Relaxed surfaces of MnSnP2O8 (P21/m)

Miller indices refer to the conventional cell with roughly a = 5.0 Å, b = 6.1 Å, c = 10.3 Å, beta = 90.7°. A slab's termination, or an adsorbate's site, needn't be the most stable one. Unless it was free, the lattice is the bulk crystal's, which may come from another functional.

A (010) slab (8 Mn, 64 O, 16 P and 8 Sn atoms), relaxed in r2SCAN+U:
96
Lattice="9.9036 0 0 -0.111 10.023 0 0 0 25.6803" pbc="T T F"
O 3.175 8.334 7.086
O 8.127 8.334 7.086
O 3.646 3.186 7.173
O 8.598 3.186 7.173
O 0.552 7.839 7.727
O 5.503 7.839 7.727
O 4.795 0.192 8.035
O 9.747 0.192 8.035
P 4.313 8.777 8.032
P 9.264 8.778 8.032
O 3.202 5.509 8.065
O 8.153 5.509 8.065
Mn 0.181 2.202 8.209
Mn 5.133 2.202 8.209
O 1.394 3.815 8.216
O 6.345 3.815 8.216
P 2.888 3.97 8.208
P 7.84 3.97 8.207
Sn 2.214 7.144 8.471
Sn 7.165 7.143 8.471
O 3.662 8.288 9.421
O 8.614 8.288 9.421
O 3.543 3.494 9.589
O 8.494 3.494 9.589
O 1.279 1.722 10.091
O 6.231 1.722 10.091
O 1.228 6.653 10.188
O 6.18 6.653 10.188
P 0.553 0.974 11.263
P 5.505 0.974 11.263
O 3.998 1.278 11.26
O 8.95 1.278 11.26
Sn 2.676 2.816 11.276
Sn 7.628 2.816 11.276
O 3.404 6.094 11.331
O 8.355 6.094 11.331
O 0.687 9.523 11.261
O 5.638 9.523 11.261
O 1.486 4.453 11.405
O 6.438 4.453 11.405
P 1.919 5.923 11.406
P 6.871 5.923 11.406
Mn 4.543 7.812 11.37
Mn 9.495 7.812 11.37
O 1.283 1.706 12.457
O 6.235 1.706 12.457
O 1.25 6.65 12.62
O 6.202 6.65 12.62
O 3.59 3.373 13.06
O 8.542 3.373 13.06
O 3.558 8.317 13.223
O 8.51 8.317 13.223
Mn 0.298 2.211 14.31
Mn 5.25 2.211 14.31
O 1.437 3.929 14.349
O 6.389 3.929 14.349
P 2.922 4.1 14.274
P 7.873 4.1 14.274
O 3.354 5.57 14.276
O 8.306 5.57 14.276
O 4.154 0.5 14.419
O 9.106 0.5 14.419
Sn 2.165 7.207 14.404
Sn 7.117 7.207 14.404
O 0.843 8.745 14.42
O 5.795 8.745 14.42
P 4.288 9.049 14.417
P 9.24 9.049 14.417
O 3.613 3.37 15.492
O 8.565 3.37 15.492
O 3.562 8.301 15.589
O 8.514 8.301 15.589
O 1.298 6.529 16.091
O 6.25 6.529 16.091
O 1.179 1.735 16.259
O 6.131 1.735 16.259
Sn 2.627 2.88 17.209
Sn 7.579 2.88 17.209
P 1.953 6.053 17.473
P 6.905 6.053 17.473
O 3.447 6.208 17.465
O 8.399 6.208 17.465
Mn 4.659 7.821 17.471
Mn 9.611 7.821 17.471
P 0.528 1.246 17.648
P 5.48 1.246 17.648
O 1.639 4.514 17.615
O 6.591 4.514 17.615
O 0.046 9.831 17.645
O 4.998 9.831 17.645
O 4.289 2.184 17.953
O 9.241 2.184 17.953
O 1.195 6.837 18.507
O 6.146 6.837 18.507
O 1.666 1.689 18.595
O 6.618 1.689 18.595

A (10-1) slab (12 Mn, 96 O, 24 P and 12 Sn atoms), relaxed in r2SCAN+U:
144
Lattice="11.9486 0 0 -5.9743 11.1308 0 0 0 26.8007" pbc="T T F"
O -2.773 6.486 7.158
O -0.214 6.486 7.158
O 3.201 6.486 7.158
O 5.761 6.485 7.158
O 4.483 1.074 7.486
O 10.457 1.074 7.487
Sn 1.494 7.297 7.916
Sn 7.468 7.297 7.916
O 1.495 0.155 7.97
O 7.469 0.155 7.97
P -1.493 6.2 8.05
P 4.481 6.2 8.05
O -3.307 9.009 8.331
O 0.321 9.009 8.33
O 2.668 9.009 8.331
O 6.295 9.009 8.33
O -1.493 4.708 8.434
O 4.481 4.708 8.434
Mn 1.493 2.133 8.457
Mn 7.468 2.133 8.457
O 1.494 4.219 8.609
O 7.468 4.219 8.609
P -4.48 10.004 8.721
P 1.494 10.004 8.721
P 4.481 1.178 8.953
P 10.456 1.178 8.953
O -1.493 7.052 9.286
O 4.481 7.052 9.286
O -0.311 2.141 9.507
O 3.299 2.141 9.506
O 5.663 2.141 9.507
O 9.273 2.141 9.506
Mn -1.493 9.067 9.589
Mn 4.481 9.067 9.589
O 1.494 6.496 9.705
O 7.468 6.496 9.705
O -1.493 11.041 9.783
O 4.481 11.041 9.784
P 1.494 4.959 9.917
P 7.468 4.959 9.917
Sn -1.493 3.7 10.22
Sn 4.481 3.7 10.22
O -4.48 10.248 10.233
O 1.494 10.248 10.233
O 0.267 4.632 10.818
O 2.721 4.632 10.818
O 6.241 4.632 10.818
O 8.695 4.632 10.818
O -2.714 8.59 11.581
O -0.273 8.59 11.581
O 3.26 8.59 11.581
O 5.701 8.59 11.581
O -1.493 2.993 12.107
O 4.481 2.993 12.107
Sn -4.481 9.534 12.116
Sn 1.494 9.534 12.116
O 1.494 2.277 12.413
O 7.468 2.277 12.413
P -1.494 8.271 12.521
P 4.481 8.271 12.521
O 0.315 0.03 12.817
O 2.673 0.03 12.818
O 6.289 0.03 12.817
O 8.647 0.03 12.818
Mn 1.493 4.287 12.813
Mn 7.468 4.287 12.813
O -1.494 6.765 12.854
O 4.481 6.765 12.854
O 1.494 6.342 13.034
O 7.468 6.343 13.034
P 1.494 1.008 13.197
P 7.468 1.008 13.197
P -1.494 3.299 13.604
P 4.481 3.299 13.604
O -1.494 9.095 13.767
O 4.481 9.095 13.767
O -4.481 8.673 13.947
O 1.494 8.673 13.947
Mn 4.481 0.02 13.988
Mn 10.455 0.02 13.988
O -0.315 4.278 13.983
O 3.301 4.277 13.983
O 5.66 4.278 13.983
O 9.276 4.277 13.983
P 1.494 7.167 14.28
P 7.468 7.167 14.28
O 4.48 2.03 14.388
O 10.455 2.03 14.388
O 1.493 1.315 14.694
O 7.468 1.315 14.694
Sn -1.494 5.904 14.685
Sn 4.481 5.904 14.685
O -3.261 6.848 15.22
O 0.273 6.848 15.22
O 2.714 6.848 15.22
O 6.248 6.848 15.22
O -2.721 10.806 15.983
O -0.267 10.806 15.983
O 3.253 10.806 15.983
O 5.708 10.806 15.983
Sn 1.493 0.607 16.581
Sn 7.468 0.607 16.58
O -1.494 5.19 16.568
O 4.48 5.19 16.568
P -1.494 10.479 16.884
P 4.48 10.479 16.884
O 1.493 4.397 17.017
O 7.468 4.397 17.017
O -1.494 8.942 17.096
O 4.48 8.942 17.096
Mn 1.493 6.371 17.211
Mn 7.468 6.371 17.211
O 0.311 2.166 17.293
O 2.675 2.166 17.295
O 6.285 2.166 17.294
O 8.65 2.166 17.295
O -4.481 8.386 17.515
O 1.493 8.386 17.515
P 1.493 3.129 17.848
P 7.467 3.129 17.848
P -1.494 5.434 18.079
P 4.48 5.434 18.079
O 4.48 0.088 18.192
O 10.455 0.088 18.192
Mn 4.481 2.174 18.344
Mn 10.455 2.174 18.344
O -4.481 10.73 18.366
O 1.493 10.73 18.366
O -2.668 6.429 18.47
O -0.321 6.429 18.47
O 3.307 6.429 18.47
O 5.654 6.429 18.47
O -1.495 4.152 18.831
O 4.48 4.152 18.831
P -4.481 9.238 18.75
P 1.493 9.238 18.75
Sn -1.494 8.14 18.884
Sn 4.48 8.14 18.884
O 1.491 3.233 19.314
O 7.466 3.233 19.314
O -3.201 8.952 19.642
O 0.214 8.952 19.642
O 2.773 8.952 19.642
O 6.188 8.952 19.642
